Relaxed structures from a DFT study of a vacancy of W beside a vacancy of S in free-standing monolayer 2H-WS2

They can include metastable forms and reference structures, such as a clean host or a free molecule. Learned potentials proposed many of the starting structures, and made any amorphous part.

A slab (S71W35, charge -1, net moment 1 μB), relaxed in HSE06:
106
Lattice="18.9535 0 0 -9.4768 16.4142 0 0 0 19" pbc="T T F"
S -1.597 4.551 7.944
S 1.597 4.551 7.944
S -7.754 15.427 7.884
S 7.758 15.427 7.893
S 3.153 1.819 7.956
S 6.32 1.839 7.987
S 9.477 1.835 7.999
S 12.634 1.839 7.987
S 15.802 1.816 7.959
S 4.745 4.567 7.993
S 7.899 4.569 8.002
S 11.054 4.568 8.002
S 14.209 4.566 7.993
S -3.16 7.288 7.986
S 0 7.291 7.974
S 3.16 7.288 7.986
S 6.321 7.299 7.997
S 9.477 7.303 7.999
S 12.633 7.299 7.997
S -4.721 10.013 7.985
S -1.574 10.02 7.982
S 1.573 10.021 7.982
S 4.721 10.013 7.986
S 7.897 10.042 7.98
S 11.056 10.042 7.98
S -6.248 12.724 7.953
S 6.248 12.723 7.955
S -3.128 12.751 7.975
S 0 12.757 7.984
S 3.127 12.75 7.975
S 9.476 12.832 7.962
S -4.674 15.488 7.957
S -1.562 15.501 7.983
S 1.561 15.501 7.983
S 4.675 15.488 7.959
S 0 1.421 8.503
W 6.34 0.001 9.536
W 9.476 0.002 9.549
W 12.612 0.001 9.535
W 4.723 2.74 9.535
W 14.231 2.739 9.536
W -1.543 2.773 9.469
W 1.545 2.772 9.469
W 0 5.45 9.516
W -3.152 5.468 9.547
W 3.153 5.469 9.547
W -1.578 8.197 9.539
W 1.578 8.197 9.539
W -6.302 10.932 9.534
W -3.145 10.934 9.543
W 0 10.933 9.544
W 3.145 10.933 9.543
W 6.302 10.931 9.535
W 9.477 10.986 9.519
W -7.801 13.723 9.472
W -4.703 13.665 9.523
W -1.569 13.674 9.543
W 1.568 13.674 9.543
W 4.702 13.665 9.524
W 7.801 13.721 9.474
W -6.278 16.402 9.482
W 6.277 16.399 9.49
W 7.894 2.742 9.556
W 11.06 2.742 9.555
W 6.317 5.478 9.557
W 9.477 5.481 9.56
W 12.637 5.478 9.557
W -4.731 8.2 9.55
W 4.731 8.2 9.551
W 7.898 8.224 9.55
W 11.056 8.224 9.55
S 9.477 12.881 11.006
S -7.869 15.522 10.98
S 7.857 15.519 10.992
S 3.073 1.814 11.051
S 6.299 1.825 11.1
S 9.477 1.828 11.111
S 12.654 1.825 11.1
S 15.881 1.814 11.053
S -1.543 4.527 11.09
S 1.543 4.526 11.089
S 4.727 4.555 11.103
S 7.895 4.565 11.116
S 11.059 4.565 11.116
S 14.227 4.554 11.103
S -3.149 7.285 11.107
S 0 7.268 11.085
S 3.148 7.285 11.107
S 6.319 7.306 11.111
S 9.477 7.314 11.11
S 12.635 7.306 11.111
S -4.729 10.027 11.101
S -1.574 10.017 11.102
S 1.573 10.017 11.102
S 4.728 10.027 11.102
S 7.909 10.068 11.091
S 11.045 10.068 11.091
S -6.291 12.767 11.073
S -3.146 12.76 11.1
S 0 12.758 11.104
S 3.144 12.76 11.1
S 6.29 12.766 11.075
S -4.721 15.502 11.072
S -1.575 15.5 11.104
S 1.574 15.5 11.104
S 4.716 15.5 11.074

A slab (S71W35, charge -1, net moment 3 μB), relaxed in HSE06:
106
Lattice="18.9535 0 0 -9.4768 16.4142 0 0 0 19" pbc="T T F"
S 3.134 1.818 7.926
S 15.82 1.818 7.926
S -1.601 4.595 7.902
S 1.601 4.595 7.902
S 0 7.325 7.943
S -6.29 12.736 7.938
S 6.289 12.735 7.938
S 9.477 12.745 7.94
S -7.886 15.443 7.918
S 7.883 15.442 7.915
S -4.722 15.488 7.934
S 4.721 15.488 7.934
S 6.307 1.834 7.966
S 9.477 1.83 7.98
S 12.646 1.833 7.965
S 4.738 4.563 7.971
S 7.896 4.558 7.985
S 11.058 4.558 7.985
S 14.215 4.563 7.97
S -3.165 7.306 7.963
S 3.165 7.306 7.963
S 6.317 7.289 7.981
S 9.477 7.285 7.985
S 12.636 7.289 7.98
S -4.733 10.022 7.968
S -1.579 10.042 7.961
S 1.579 10.042 7.961
S 4.733 10.022 7.968
S 7.893 10.014 7.97
S 11.06 10.014 7.97
S -3.149 12.764 7.959
S 0 12.773 7.964
S 3.148 12.763 7.959
S -1.577 15.508 7.965
S 1.576 15.508 7.965
S 0 1.567 8.329
W -1.53 2.819 9.421
W 1.531 2.818 9.422
W 6.308 0.001 9.513
W 9.477 0.003 9.529
W 12.645 0.001 9.513
W 4.705 2.734 9.509
W 7.887 2.732 9.536
W 11.067 2.732 9.536
W 14.248 2.733 9.509
W -3.149 5.483 9.52
W 0 5.484 9.48
W 3.149 5.483 9.521
W 6.31 5.467 9.538
W 9.477 5.465 9.544
W 12.644 5.467 9.538
W -4.734 8.206 9.532
W -1.58 8.217 9.514
W 1.579 8.217 9.514
W 4.734 8.206 9.532
W 7.895 8.201 9.538
W 11.059 8.201 9.538
W -6.311 10.934 9.522
W -3.156 10.945 9.523
W 0 10.95 9.521
W 3.156 10.945 9.523
W 6.311 10.934 9.522
W 9.477 10.936 9.517
W -7.875 13.654 9.477
W -4.735 13.675 9.506
W -1.579 13.683 9.522
W 1.579 13.683 9.522
W 4.734 13.674 9.506
W 7.874 13.654 9.476
W -6.333 16.396 9.457
W 6.333 16.395 9.456
S -7.981 15.548 10.925
S 7.98 15.548 10.925
S 3.032 1.817 11.015
S 15.921 1.817 11.014
S 9.476 12.789 11.04
S 4.771 15.508 11.05
S 6.281 1.82 11.076
S 9.477 1.822 11.09
S 12.673 1.82 11.076
S 4.713 4.547 11.079
S 14.24 4.547 11.079
S -1.534 4.553 11.058
S 1.534 4.553 11.058
S 7.889 4.552 11.097
S 11.065 4.552 11.097
S -3.146 7.297 11.084
S 0 7.292 11.058
S 3.146 7.297 11.084
S 6.31 7.292 11.095
S 9.477 7.292 11.098
S 12.643 7.292 11.095
S -4.734 10.034 11.085
S -1.577 10.035 11.079
S 1.576 10.035 11.079
S 4.733 10.034 11.086
S 7.897 10.035 11.084
S 11.056 10.035 11.084
S -6.316 12.773 11.068
S -3.162 12.773 11.077
S 0 12.773 11.08
S 3.162 12.773 11.077
S 6.315 12.774 11.067
S -4.772 15.509 11.05
S -1.591 15.507 11.079
S 1.59 15.507 11.079

A slab (S71W35, charge -2), relaxed in r2SCAN+rVV10:
106
Lattice="19.0199 0 0 -9.5099 16.4717 0 0 0 19" pbc="T T F"
S 3.183 1.83 7.929
S 15.836 1.829 7.93
S -1.602 4.535 7.943
S 1.602 4.535 7.942
S -6.268 12.772 7.94
S 6.267 12.772 7.941
S -7.791 15.493 7.891
S -4.692 15.543 7.946
S 4.692 15.543 7.947
S 7.792 15.494 7.893
S 6.347 1.842 7.973
S 9.51 1.838 7.984
S 12.673 1.842 7.974
S 4.763 4.583 7.98
S 7.928 4.586 7.987
S 11.092 4.586 7.987
S 14.257 4.583 7.981
S -3.168 7.303 7.971
S 0 7.295 7.963
S 3.168 7.304 7.971
S 6.344 7.328 7.983
S 9.51 7.335 7.986
S 12.676 7.328 7.983
S -4.736 10.045 7.972
S -1.577 10.045 7.967
S 1.577 10.045 7.967
S 4.736 10.045 7.972
S 7.928 10.09 7.97
S 11.091 10.089 7.97
S -3.136 12.79 7.96
S 0 12.794 7.969
S 3.136 12.79 7.961
S 9.51 12.91 7.973
S -1.566 15.551 7.967
S 1.566 15.551 7.967
S 0 1.424 8.497
W 3.222 0.018 9.475
W 15.797 0.017 9.477
W 1.58 2.732 9.47
W 4.746 2.749 9.527
W 14.273 2.749 9.528
W 17.44 2.732 9.471
W 7.924 2.751 9.544
W 11.096 2.751 9.545
W 0 5.448 9.512
W -3.161 5.48 9.538
W 3.161 5.48 9.538
W 6.341 5.499 9.546
W 9.51 5.503 9.549
W 12.678 5.499 9.546
W -4.744 8.225 9.54
W -1.581 8.215 9.53
W 1.581 8.215 9.53
W 4.743 8.225 9.54
W 7.925 8.26 9.54
W 11.094 8.26 9.541
W -6.319 10.972 9.526
W -3.152 10.966 9.531
W 0 10.962 9.532
W 3.151 10.966 9.532
W 6.319 10.972 9.526
W 9.51 11.038 9.515
W -4.714 13.708 9.515
W -1.572 13.716 9.532
W 1.572 13.716 9.532
W 4.714 13.708 9.516
W -7.803 13.792 9.482
W 7.803 13.792 9.483
W -3.143 16.466 9.525
W 0 16.468 9.538
W 3.143 16.466 9.526
S 9.51 12.949 11.004
S -7.884 15.574 10.987
S 7.883 15.574 10.989
S 3.114 1.817 11.064
S 6.329 1.829 11.093
S 9.51 1.831 11.103
S 12.69 1.829 11.094
S 15.905 1.817 11.065
S -1.553 4.517 11.079
S 1.553 4.517 11.079
S 4.748 4.572 11.097
S 7.924 4.582 11.109
S 11.096 4.583 11.109
S 14.272 4.572 11.098
S -3.158 7.302 11.102
S 0 7.278 11.08
S 3.157 7.302 11.102
S 6.341 7.334 11.104
S 9.51 7.344 11.103
S 12.679 7.334 11.104
S -1.578 10.043 11.096
S 1.577 10.043 11.096
S -4.741 10.058 11.095
S 4.741 10.058 11.095
S 7.936 10.111 11.087
S 11.084 10.111 11.087
S -6.298 12.807 11.079
S -3.151 12.799 11.093
S 0 12.795 11.096
S 3.15 12.799 11.094
S 6.298 12.807 11.079
S -1.578 15.549 11.099
S 1.578 15.549 11.099
S -4.735 15.556 11.066
S 4.734 15.556 11.068

A slab (S71W35, charge -2), relaxed in r2SCAN+rVV10:
106
Lattice="19.0199 0 0 -9.5099 16.4717 0 0 0 19" pbc="T T F"
S 3.114 1.822 7.927
S 6.33 1.832 7.9
S 9.511 1.835 7.892
S 12.692 1.832 7.903
S 15.907 1.819 7.934
S -1.555 4.52 7.917
S 1.553 4.521 7.915
S 4.748 4.576 7.896
S 7.925 4.586 7.886
S 11.097 4.586 7.887
S 14.272 4.575 7.899
S -3.158 7.305 7.895
S 0 7.282 7.915
S 3.158 7.306 7.893
S 6.342 7.339 7.892
S 9.51 7.348 7.893
S 12.679 7.338 7.893
S -1.577 10.047 7.899
S 1.578 10.047 7.9
S -4.741 10.061 7.901
S 4.742 10.062 7.902
S 7.936 10.115 7.91
S 11.084 10.114 7.91
S -6.298 12.809 7.915
S -3.15 12.802 7.901
S 0.001 12.798 7.899
S 3.152 12.803 7.903
S 6.299 12.811 7.92
S -4.732 15.558 7.925
S -1.577 15.552 7.896
S 1.58 15.552 7.897
S 4.737 15.559 7.932
S 9.508 12.952 7.992
S -7.878 15.574 7.999
S 7.89 15.578 8.018
W 7.924 2.755 9.45
W 6.342 5.503 9.448
W 9.51 5.506 9.447
W 3.222 0.021 9.513
W 9.51 0 9.457
W 15.798 0.02 9.526
W -1.58 2.737 9.527
W 1.58 2.735 9.523
W 4.747 2.752 9.465
W 11.096 2.755 9.452
W 14.274 2.752 9.47
W -3.161 5.484 9.459
W 0 5.452 9.483
W 3.161 5.483 9.456
W 12.679 5.503 9.45
W -4.743 8.228 9.457
W -1.581 8.219 9.466
W 1.581 8.219 9.466
W 4.744 8.228 9.456
W 7.926 8.263 9.456
W 11.095 8.263 9.456
W -6.319 10.976 9.469
W -3.151 10.97 9.463
W 0 10.966 9.463
W 3.152 10.97 9.465
W 6.32 10.976 9.472
W 9.51 11.041 9.481
W -4.714 13.712 9.478
W -1.572 13.72 9.463
W 1.572 13.72 9.464
W 4.715 13.712 9.483
W -7.802 13.795 9.511
W 7.803 13.795 9.518
W -3.143 16.47 9.468
W 3.144 16.47 9.471
S 0 1.429 10.499
S 6.347 1.845 11.021
S 9.509 1.842 11.011
S 12.673 1.845 11.024
S 4.763 4.586 11.013
S 7.928 4.589 11.008
S 11.092 4.589 11.009
S 14.257 4.587 11.017
S -3.167 7.308 11.025
S 0.001 7.298 11.032
S 3.168 7.306 11.024
S 6.344 7.331 11.013
S 9.51 7.338 11.01
S 12.676 7.331 11.014
S -4.736 10.049 11.024
S -1.577 10.049 11.028
S 1.577 10.048 11.029
S 4.736 10.048 11.025
S 7.929 10.092 11.027
S 11.092 10.093 11.027
S -3.136 12.794 11.034
S 0 12.798 11.027
S 3.135 12.793 11.037
S 9.512 12.913 11.024
S -4.694 15.547 11.046
S -1.567 15.554 11.028
S 1.566 15.554 11.029
S 3.183 1.832 11.063
S 15.837 1.834 11.069
S -1.6 4.54 11.054
S 1.602 4.538 11.052
S -6.267 12.776 11.053
S 6.267 12.774 11.058
S -7.796 15.498 11.095
S 4.69 15.546 11.053
S 7.786 15.495 11.114

A slab (S71W35, charge -2, net moment 2 μB), relaxed in r2SCAN+rVV10:
106
Lattice="19.0199 0 0 -9.5099 16.4717 0 0 0 19" pbc="T T F"
S 6.325 1.837 7.941
S 9.51 1.836 7.941
S 12.696 1.837 7.941
S -1.578 4.565 7.918
S 1.578 4.565 7.918
S 4.747 4.576 7.944
S 7.923 4.581 7.94
S 11.097 4.581 7.94
S 14.273 4.576 7.944
S -3.167 7.322 7.934
S 0 7.307 7.944
S 3.167 7.322 7.934
S 6.341 7.327 7.94
S 9.51 7.332 7.941
S 12.679 7.327 7.94
S -4.746 10.062 7.938
S -1.58 10.058 7.936
S 1.579 10.058 7.936
S 4.745 10.062 7.938
S 7.927 10.086 7.943
S 11.092 10.086 7.943
S -6.311 12.804 7.941
S -3.152 12.8 7.935
S 0 12.802 7.936
S 3.151 12.799 7.935
S 6.31 12.803 7.941
S -4.713 15.544 7.936
S 4.712 15.543 7.936
S -1.574 15.553 7.935
S 1.574 15.553 7.935
S 3.105 1.814 7.953
S 15.917 1.813 7.955
S 9.51 12.872 7.961
S -7.856 15.552 7.953
S 7.855 15.55 7.955
W 9.51 -0.001 9.5
S 0 1.139 9.522
W 4.729 2.744 9.5
W 7.918 2.749 9.5
W 11.102 2.749 9.5
W 14.291 2.744 9.5
W -1.553 2.795 9.5
W 1.555 2.794 9.5
W -3.163 5.502 9.5
W 0 5.468 9.501
W 3.163 5.502 9.5
W 6.337 5.495 9.5
W 9.51 5.498 9.5
W 12.683 5.495 9.5
W -4.748 8.236 9.501
W -1.584 8.232 9.501
W 1.584 8.232 9.501
W 4.748 8.236 9.501
W 7.925 8.249 9.501
W 11.095 8.249 9.501
W -6.324 10.977 9.502
W -3.158 10.974 9.501
W 0 10.973 9.501
W 3.158 10.973 9.501
W 6.323 10.977 9.502
W 9.51 11.014 9.503
W -4.723 13.716 9.502
W -1.575 13.72 9.5
W 1.575 13.72 9.5
W 4.722 13.716 9.502
W -7.876 13.754 9.504
W 7.875 13.752 9.505
W -6.299 16.433 9.502
W 6.298 16.431 9.503
W -3.148 16.468 9.5
W 3.147 16.468 9.5
S 3.106 1.814 11.047
S 15.916 1.814 11.047
S 9.51 12.871 11.047
S 6.325 1.837 11.058
S 9.51 1.836 11.058
S 12.695 1.837 11.058
S -1.58 4.562 11.082
S 1.58 4.562 11.081
S 4.747 4.576 11.056
S 7.923 4.58 11.06
S 11.097 4.58 11.06
S 14.273 4.576 11.056
S -3.167 7.321 11.067
S 0 7.307 11.058
S 3.167 7.321 11.067
S 6.34 7.326 11.061
S 9.51 7.331 11.061
S 12.68 7.326 11.061
S -4.745 10.061 11.065
S -1.58 10.058 11.066
S 1.579 10.058 11.066
S 4.744 10.061 11.065
S 7.927 10.085 11.061
S 11.093 10.085 11.062
S -6.309 12.803 11.064
S -3.151 12.8 11.067
S 0 12.803 11.065
S 3.15 12.8 11.068
S 6.308 12.802 11.065
S -4.711 15.545 11.067
S 4.71 15.544 11.067
S 7.848 15.548 11.058
S -7.851 15.55 11.056
S -1.574 15.553 11.065
S 1.573 15.553 11.065

A slab (S71W35, charge -2), relaxed in HSE06:
106
Lattice="18.9535 0 0 -9.4768 16.4142 0 0 0 19" pbc="T T F"
S 3.178 1.827 7.933
S 15.777 1.826 7.935
S -1.599 4.519 7.946
S 1.598 4.519 7.946
S -6.243 12.729 7.944
S 6.243 12.729 7.947
S -7.755 15.439 7.896
S 7.76 15.44 7.905
S 6.327 1.837 7.977
S 9.477 1.834 7.988
S 12.627 1.837 7.978
S 4.748 4.57 7.984
S 7.901 4.572 7.99
S 11.052 4.572 7.991
S 14.205 4.571 7.984
S -3.157 7.279 7.975
S 0 7.269 7.967
S 3.157 7.279 7.975
S 6.322 7.305 7.987
S 9.476 7.312 7.989
S 12.631 7.305 7.986
S -4.72 10.012 7.976
S -1.572 10.01 7.971
S 1.572 10.01 7.971
S 4.719 10.012 7.977
S 7.9 10.057 7.974
S 11.052 10.057 7.974
S -3.123 12.747 7.964
S 3.124 12.747 7.965
S 0.001 12.751 7.973
S 9.476 12.871 7.981
S -4.672 15.49 7.951
S -1.559 15.498 7.971
S 1.561 15.498 7.972
S 4.674 15.491 7.953
S -0.001 1.409 8.507
W 3.217 0.023 9.474
W 9.477 -0.001 9.538
W 15.737 0.024 9.479
W 1.579 2.717 9.468
W 4.733 2.743 9.527
W 7.898 2.745 9.544
W 11.056 2.745 9.544
W 14.22 2.744 9.528
W 17.376 2.719 9.47
W 0 5.428 9.51
W -3.153 5.463 9.537
W 3.152 5.462 9.537
W 6.321 5.483 9.545
W 9.476 5.487 9.548
W 12.632 5.483 9.545
W -4.728 8.198 9.539
W -1.576 8.186 9.528
W 1.575 8.186 9.529
W 4.727 8.197 9.539
W 7.898 8.234 9.54
W 11.055 8.234 9.54
W -6.297 10.936 9.525
W -3.14 10.929 9.531
W 0 10.925 9.532
W 3.14 10.929 9.532
W 6.297 10.935 9.527
W 9.476 11.001 9.516
W -7.77 13.742 9.483
W -4.695 13.661 9.515
W -1.565 13.67 9.532
W 1.566 13.67 9.532
W 4.695 13.661 9.517
W 7.77 13.742 9.486
W -3.13 16.411 9.525
W 3.131 16.411 9.527
S 9.477 12.907 11
S -7.851 15.516 10.982
S 7.846 15.515 10.991
S 3.112 1.812 11.062
S 6.31 1.825 11.088
S 9.477 1.828 11.098
S 12.644 1.825 11.089
S 15.842 1.815 11.063
S -1.551 4.502 11.072
S 1.551 4.5 11.071
S 4.733 4.559 11.092
S 7.897 4.569 11.103
S 11.056 4.57 11.104
S 14.22 4.561 11.093
S -3.147 7.278 11.096
S 0 7.251 11.074
S 3.146 7.277 11.096
S 6.319 7.311 11.098
S 9.476 7.321 11.098
S 12.633 7.312 11.098
S -4.724 10.024 11.089
S -1.572 10.008 11.09
S 1.571 10.008 11.091
S 4.724 10.023 11.09
S 7.908 10.078 11.082
S 11.045 10.078 11.082
S -6.272 12.762 11.075
S -3.138 12.755 11.089
S 0 12.751 11.092
S 3.137 12.755 11.09
S 6.272 12.762 11.077
S -4.716 15.504 11.061
S -1.572 15.496 11.094
S 1.572 15.496 11.095
S 4.715 15.504 11.064

A slab (S71W35, charge -2, net moment 2 μB), relaxed in HSE06:
106
Lattice="18.9535 0 0 -9.4768 16.4142 0 0 0 19" pbc="T T F"
S 6.304 1.83 7.947
S 9.477 1.83 7.947
S 12.651 1.83 7.948
S -1.573 4.551 7.922
S 1.574 4.552 7.922
S 4.732 4.56 7.949
S 7.896 4.564 7.945
S 11.058 4.564 7.945
S 14.222 4.559 7.948
S -3.156 7.296 7.938
S 0 7.284 7.947
S 3.156 7.296 7.938
S 6.318 7.3 7.944
S 9.477 7.305 7.945
S 12.635 7.3 7.944
S -4.729 10.026 7.941
S -1.574 10.023 7.94
S 1.574 10.023 7.94
S 4.728 10.026 7.941
S 7.899 10.049 7.946
S 11.054 10.049 7.945
S -6.288 12.758 7.942
S -3.14 12.755 7.938
S 0 12.758 7.941
S 3.139 12.754 7.939
S 6.286 12.756 7.944
S -4.694 15.489 7.941
S -1.568 15.499 7.941
S 1.567 15.499 7.941
S 4.693 15.488 7.941
S 3.097 1.807 7.96
S 15.859 1.805 7.962
S 9.477 12.825 7.962
S -7.821 15.496 7.955
S 7.819 15.492 7.955
W 9.476 -0.001 9.501
S 0.002 1.129 9.511
W 4.714 2.735 9.501
W 7.892 2.74 9.501
W 11.063 2.74 9.501
W 14.241 2.736 9.501
W -1.54 2.788 9.501
W 1.545 2.787 9.5
W -3.153 5.483 9.5
W 0.001 5.454 9.5
W 3.154 5.483 9.5
W 6.315 5.475 9.501
W 9.477 5.478 9.501
W 12.639 5.475 9.5
W -4.731 8.206 9.5
W -1.579 8.204 9.5
W 1.579 8.204 9.5
W 4.731 8.206 9.5
W 7.897 8.219 9.5
W 11.056 8.219 9.5
W -6.302 10.938 9.499
W -3.148 10.935 9.5
W 0 10.935 9.5
W 3.147 10.934 9.5
W 6.301 10.937 9.5
W 9.477 10.973 9.5
W -7.847 13.7 9.5
W -4.706 13.667 9.5
W -1.57 13.672 9.501
W 1.569 13.672 9.501
W 4.704 13.666 9.501
W 7.846 13.699 9.501
W -6.276 16.375 9.501
W -3.136 16.411 9.501
W 3.136 16.411 9.501
W 6.275 16.371 9.502
S 3.096 1.807 11.042
S 15.86 1.806 11.041
S 9.477 12.824 11.038
S -7.821 15.493 11.047
S 6.304 1.83 11.055
S 9.477 1.83 11.056
S 12.651 1.831 11.055
S -1.573 4.552 11.078
S 1.574 4.552 11.078
S 4.731 4.56 11.052
S 7.896 4.565 11.057
S 11.058 4.564 11.056
S 14.223 4.56 11.053
S -3.156 7.297 11.061
S 0 7.284 11.053
S 3.156 7.296 11.062
S 6.318 7.301 11.056
S 9.477 7.305 11.056
S 12.636 7.301 11.056
S -4.729 10.026 11.059
S -1.575 10.023 11.06
S 1.574 10.023 11.06
S 4.728 10.025 11.059
S 7.899 10.049 11.055
S 11.055 10.049 11.054
S -6.287 12.757 11.057
S -3.14 12.755 11.062
S 0 12.757 11.061
S 3.139 12.754 11.063
S 6.286 12.755 11.058
S -4.695 15.488 11.061
S -1.568 15.498 11.061
S 1.567 15.498 11.061
S 4.692 15.488 11.062
S 7.815 15.488 11.053

A slab (S71W35, charge -2), relaxed in HSE06:
106
Lattice="18.9535 0 0 -9.4768 16.4142 0 0 0 19" pbc="T T F"
S 6.302 1.831 7.944
S 9.477 1.83 7.943
S 12.653 1.831 7.944
S -1.57 4.554 7.92
S 1.572 4.554 7.921
S 4.73 4.561 7.947
S 7.896 4.564 7.943
S 11.059 4.564 7.943
S 14.225 4.56 7.946
S -3.155 7.297 7.939
S 0.001 7.286 7.948
S 3.155 7.297 7.939
S 6.318 7.301 7.945
S 9.477 7.305 7.945
S 12.636 7.3 7.944
S -4.729 10.026 7.942
S -1.575 10.024 7.94
S 1.574 10.024 7.94
S 4.729 10.025 7.943
S 7.899 10.048 7.948
S 11.054 10.048 7.947
S -6.288 12.757 7.943
S -3.141 12.755 7.938
S 0 12.759 7.939
S 3.14 12.754 7.938
S 6.286 12.755 7.944
S -4.698 15.489 7.94
S -1.569 15.499 7.938
S 1.568 15.499 7.938
S 4.696 15.487 7.939
S 3.092 1.809 7.959
S 15.865 1.804 7.961
S 9.477 12.823 7.967
S -7.824 15.491 7.952
S 7.82 15.486 7.954
W 9.476 0 9.498
S 0 1.124 9.505
W 4.712 2.737 9.498
W 7.891 2.74 9.498
W 11.064 2.74 9.498
W 14.244 2.736 9.498
W -1.528 2.793 9.499
W 1.534 2.789 9.499
W -3.151 5.482 9.499
W 0.001 5.456 9.501
W 3.152 5.482 9.5
W 6.315 5.475 9.499
W 9.477 5.477 9.499
W 12.64 5.475 9.499
W -4.731 8.206 9.501
W -1.578 8.205 9.501
W 1.579 8.206 9.501
W 4.731 8.206 9.501
W 7.897 8.218 9.501
W 11.057 8.218 9.501
W -6.302 10.937 9.501
W -3.147 10.936 9.5
W 0 10.936 9.5
W 3.147 10.935 9.501
W 6.301 10.936 9.502
W 9.477 10.971 9.503
W -7.845 13.698 9.503
W -4.707 13.667 9.5
W -1.57 13.673 9.499
W 1.569 13.673 9.499
W 4.705 13.666 9.501
W 7.843 13.695 9.503
W -6.278 16.379 9.498
W -3.138 16.411 9.498
W 3.137 16.411 9.498
W 6.277 16.372 9.5
S 3.093 1.808 11.038
S 15.864 1.806 11.036
S 9.477 12.824 11.04
S -7.823 15.493 11.048
S 6.302 1.831 11.052
S 9.477 1.83 11.052
S 12.653 1.831 11.051
S -1.571 4.552 11.08
S 1.573 4.551 11.079
S 4.73 4.559 11.051
S 7.896 4.563 11.054
S 11.059 4.563 11.054
S 14.225 4.559 11.051
S -3.155 7.296 11.062
S 0 7.286 11.054
S 3.155 7.296 11.062
S 6.318 7.299 11.057
S 9.477 7.303 11.056
S 12.636 7.298 11.056
S -4.728 10.026 11.06
S -1.574 10.025 11.061
S 1.574 10.024 11.061
S 4.727 10.025 11.06
S 7.899 10.047 11.057
S 11.056 10.047 11.057
S -6.285 12.757 11.059
S -3.14 12.756 11.062
S -0.001 12.76 11.059
S 3.138 12.755 11.062
S 6.284 12.755 11.061
S -4.698 15.491 11.058
S -1.569 15.5 11.058
S 1.568 15.5 11.058
S 4.694 15.489 11.059
S 7.815 15.487 11.054

A slab (S71W35, charge +2, net moment 2 μB), relaxed in HSE06:
106
Lattice="18.9535 0 0 -9.4768 16.4142 0 0 0 19" pbc="T T F"
S 6.299 1.837 7.943
S 9.476 1.832 7.938
S 12.654 1.837 7.943
S -1.582 4.58 7.904
S 1.583 4.582 7.904
S 4.74 4.565 7.94
S 7.898 4.562 7.941
S 11.056 4.562 7.941
S 14.213 4.564 7.94
S -3.164 7.304 7.938
S 0 7.297 7.947
S 3.165 7.305 7.938
S 6.321 7.296 7.938
S 9.477 7.296 7.94
S 12.632 7.296 7.938
S -4.731 10.023 7.939
S -1.576 10.031 7.938
S 1.576 10.031 7.938
S 4.731 10.023 7.939
S 7.901 10.031 7.941
S 11.052 10.031 7.941
S -6.27 12.734 7.926
S 6.269 12.733 7.925
S -3.142 12.761 7.938
S 0 12.768 7.938
S 3.142 12.761 7.938
S -4.712 15.489 7.931
S -1.576 15.51 7.941
S 1.575 15.51 7.941
S 4.71 15.489 7.929
S 3.076 1.818 7.964
S 15.877 1.818 7.964
S 9.476 12.804 7.969
S -7.853 15.45 7.98
S 7.856 15.452 7.989
W 6.32 0.01 9.5
W 9.476 0.011 9.499
W 12.633 0.01 9.5
S 0.005 1.224 9.503
W 4.711 2.745 9.5
W 7.893 2.738 9.499
W 11.06 2.738 9.499
W 14.242 2.744 9.5
W -1.553 2.877 9.5
W 1.555 2.88 9.5
W -3.167 5.483 9.5
W 0 5.452 9.5
W 3.168 5.484 9.5
W 6.318 5.476 9.5
W 9.477 5.474 9.5
W 12.636 5.475 9.5
W -1.584 8.212 9.5
W 1.583 8.212 9.5
W 4.742 8.206 9.5
W 7.898 8.207 9.5
W 11.056 8.208 9.5
W 14.212 8.206 9.5
W -3.152 10.938 9.5
W 0 10.944 9.5
W 3.151 10.938 9.5
W 6.31 10.927 9.501
W 12.643 10.927 9.501
W 9.477 10.951 9.501
W 7.803 13.647 9.501
W -7.804 13.653 9.501
W -4.718 13.667 9.5
W -1.573 13.682 9.5
W 1.572 13.682 9.5
W 4.718 13.668 9.5
W -6.28 16.369 9.5
W 6.275 16.37 9.5
S 3.077 1.818 11.036
S 15.876 1.818 11.036
S 9.476 12.804 11.034
S -7.852 15.45 11.022
S 7.855 15.452 11.014
S 6.299 1.838 11.056
S 9.476 1.833 11.06
S 12.653 1.838 11.056
S -1.582 4.579 11.095
S 1.583 4.581 11.096
S 4.741 4.565 11.059
S 7.898 4.561 11.058
S 11.056 4.561 11.058
S 14.213 4.564 11.059
S -3.165 7.304 11.062
S 0 7.297 11.053
S 3.165 7.305 11.062
S 6.321 7.296 11.062
S 9.477 7.295 11.06
S 12.632 7.296 11.062
S -4.731 10.023 11.061
S -1.576 10.031 11.062
S 1.575 10.031 11.062
S 4.731 10.023 11.062
S 7.901 10.031 11.06
S 11.053 10.031 11.061
S -6.27 12.733 11.075
S 6.268 12.733 11.077
S -3.142 12.761 11.062
S 0 12.769 11.061
S 3.142 12.761 11.062
S -4.711 15.49 11.069
S -1.576 15.51 11.058
S 1.575 15.51 11.058
S 4.71 15.49 11.07
